Relaxed structures: W(110) on La2SiO5(−101) (X1 oxyorthosilicate structure)

The metal film is strained to fit the substrate, and the learned potential PET-MAD placed it. DFT then relaxed the substrate's upper half and the film's two nearest planes, with the rest of the film rigid.

The substrate's slab alone (32 La, 80 O and 16 Si atoms), relaxed in r2SCAN+rVV10:
128
Lattice="0 7.4629 0 -19.4094 0 0 0 0 31.5685" pbc="T T F"
O -10.854 0.617 5.5
O -1.15 0.617 5.5
O -14.303 3.894 5.761
O -4.599 3.894 5.761
O -16.841 2.738 5.928
O -7.136 2.738 5.928
O -12.169 5.598 6.047
O -2.465 5.598 6.047
O -16.858 6.543 6.165
O -7.154 6.543 6.165
La -18.278 0.905 6.425
La -8.573 0.905 6.425
La -12.216 2.685 6.361
La -2.511 2.685 6.361
Si -11.403 6.926 6.542
Si -1.699 6.926 6.542
Si -15.403 3.066 6.633
Si -5.698 3.066 6.633
La -14.547 6.151 6.825
La -4.842 6.151 6.825
La -18.116 4.7 6.858
La -8.412 4.7 6.858
O -9.968 2.878 7.126
O -0.263 2.878 7.126
O -14.626 1.775 7.206
O -4.922 1.775 7.206
O -10.046 6.518 7.402
O -0.341 6.518 7.402
O -12.476 0.322 7.454
O -2.771 0.322 7.454
O -15.847 4.211 7.765
O -6.142 4.211 7.765
O -12.368 3.203 8.635
O -2.663 3.203 8.635
O -18.174 0.986 8.927
O -8.469 0.986 8.927
O -15.762 7.144 8.937
O -6.057 7.144 8.937
O -13.64 5.603 9.116
O -3.936 5.603 9.116
O -18.331 4.664 9.195
O -8.627 4.664 9.195
La -13.679 1.091 9.443
La -3.975 1.091 9.443
La -10.063 2.798 9.576
La -0.358 2.798 9.576
Si -12.899 4.317 9.734
Si -3.194 4.317 9.734
Si -16.83 0.577 9.789
Si -7.126 0.577 9.789
La -9.979 6.537 9.946
La -0.274 6.537 9.946
La -16.055 4.889 10.086
La -6.351 4.889 10.086
O -11.371 0.945 10.34
O -1.666 0.945 10.34
O -16.083 1.868 10.385
O -6.379 1.868 10.385
O -13.946 3.455 10.637
O -4.241 3.455 10.637
O -11.535 4.703 10.556
O -1.83 4.703 10.556
O -17.392 6.955 10.897
O -7.688 6.955 10.897
O -13.794 0.476 11.825
O -4.089 0.476 11.825
O -17.276 3.997 12.092
O -7.572 3.997 12.092
O -9.983 2.757 12.171
O -0.278 2.757 12.171
O -15.14 5.586 12.337
O -5.435 5.586 12.337
O -10.145 6.51 12.378
O -0.44 6.51 12.378
La -15.164 2.565 12.633
La -5.459 2.565 12.633
La -11.531 0.919 12.777
La -1.827 0.919 12.777
Si -14.383 6.872 12.933
Si -4.678 6.872 12.933
Si -18.325 3.138 12.997
Si -8.62 3.138 12.997
La -11.453 4.66 13.149
La -1.748 4.66 13.149
La -17.542 6.366 13.277
La -7.837 6.366 13.277
O -12.889 2.792 13.524
O -3.185 2.792 13.524
O -17.587 1.849 13.611
O -7.882 1.849 13.611
O -15.453 0.316 13.773
O -5.749 0.316 13.773
O -13.049 6.458 13.808
O -3.345 6.458 13.808
O -18.853 4.252 14.097
O -9.149 4.252 14.097
O -15.372 3.244 14.95
O -5.667 3.244 14.95
O -11.472 0.939 15.321
O -1.767 0.939 15.321
O -18.752 7.122 15.27
O -9.047 7.122 15.27
O -16.592 5.681 15.511
O -6.887 5.681 15.511
O -11.543 4.576 15.602
O -1.838 4.576 15.602
La -16.675 1.304 15.895
La -6.971 1.304 15.895
La -13.104 2.756 15.861
La -3.399 2.756 15.861
Si -15.816 4.388 16.082
Si -6.112 4.388 16.082
Si -10.115 0.525 16.181
Si -0.411 0.525 16.181
La -12.947 6.553 16.301
La -3.242 6.553 16.301
La -19.009 4.769 16.373
La -9.305 4.769 16.373
O -14.366 0.915 16.554
O -4.661 0.915 16.554
O -19.047 1.848 16.677
O -9.342 1.848 16.677
O -14.38 4.715 16.789
O -4.676 4.715 16.789
O -16.913 3.557 16.953
O -7.208 3.557 16.953
O -10.67 6.842 17.226
O -0.965 6.842 17.226

The strained film alone (84 W atoms), relaxed in r2SCAN+rVV10:
84
Lattice="0 7.4629 0 -19.4094 0 0 0 0 31.5685" pbc="T T F"
W -19.101 1.023 19.318
W -16.328 1.023 19.318
W -13.555 1.023 19.318
W -10.782 1.023 19.318
W -8.01 1.023 19.318
W -5.237 1.023 19.318
W -2.464 1.023 19.318
W -17.252 3.511 19.318
W -14.479 3.511 19.318
W -11.707 3.511 19.318
W -8.934 3.511 19.318
W -6.161 3.511 19.318
W -3.388 3.511 19.318
W -0.616 3.511 19.318
W -18.177 5.999 19.318
W -15.404 5.999 19.318
W -12.631 5.999 19.318
W -9.858 5.999 19.318
W -7.085 5.999 19.318
W -4.313 5.999 19.318
W -1.54 5.999 19.318
W -18.174 2.266 21.5
W -15.401 2.266 21.5
W -12.628 2.266 21.5
W -9.856 2.266 21.5
W -7.083 2.266 21.5
W -4.31 2.266 21.5
W -1.537 2.266 21.5
W -19.098 4.754 21.5
W -16.325 4.754 21.5
W -13.553 4.754 21.5
W -10.78 4.754 21.5
W -8.007 4.754 21.5
W -5.234 4.754 21.5
W -2.461 4.754 21.5
W -17.25 7.241 21.5
W -14.477 7.241 21.5
W -11.704 7.241 21.5
W -8.931 7.241 21.5
W -6.159 7.241 21.5
W -3.386 7.241 21.5
W -0.613 7.241 21.5
W -19.1 1.022 23.749
W -16.328 1.022 23.749
W -13.555 1.022 23.749
W -10.782 1.022 23.749
W -8.009 1.022 23.749
W -5.236 1.022 23.749
W -2.464 1.022 23.749
W -17.252 3.51 23.749
W -14.479 3.51 23.749
W -11.706 3.51 23.749
W -8.934 3.51 23.749
W -6.161 3.51 23.749
W -3.388 3.51 23.749
W -0.615 3.51 23.749
W -18.176 5.997 23.749
W -15.403 5.997 23.749
W -12.631 5.997 23.749
W -9.858 5.997 23.749
W -7.085 5.997 23.749
W -4.312 5.997 23.749
W -1.539 5.997 23.749
W -18.176 2.266 25.984
W -15.403 2.266 25.984
W -12.631 2.266 25.984
W -9.858 2.266 25.984
W -7.085 2.266 25.984
W -4.312 2.266 25.984
W -1.539 2.266 25.984
W -19.1 4.754 25.984
W -16.328 4.754 25.984
W -13.555 4.754 25.984
W -10.782 4.754 25.984
W -8.009 4.754 25.984
W -5.236 4.754 25.984
W -2.464 4.754 25.984
W -17.252 7.241 25.984
W -14.479 7.241 25.984
W -11.706 7.241 25.984
W -8.933 7.241 25.984
W -6.161 7.241 25.984
W -3.388 7.241 25.984
W -0.615 7.241 25.984
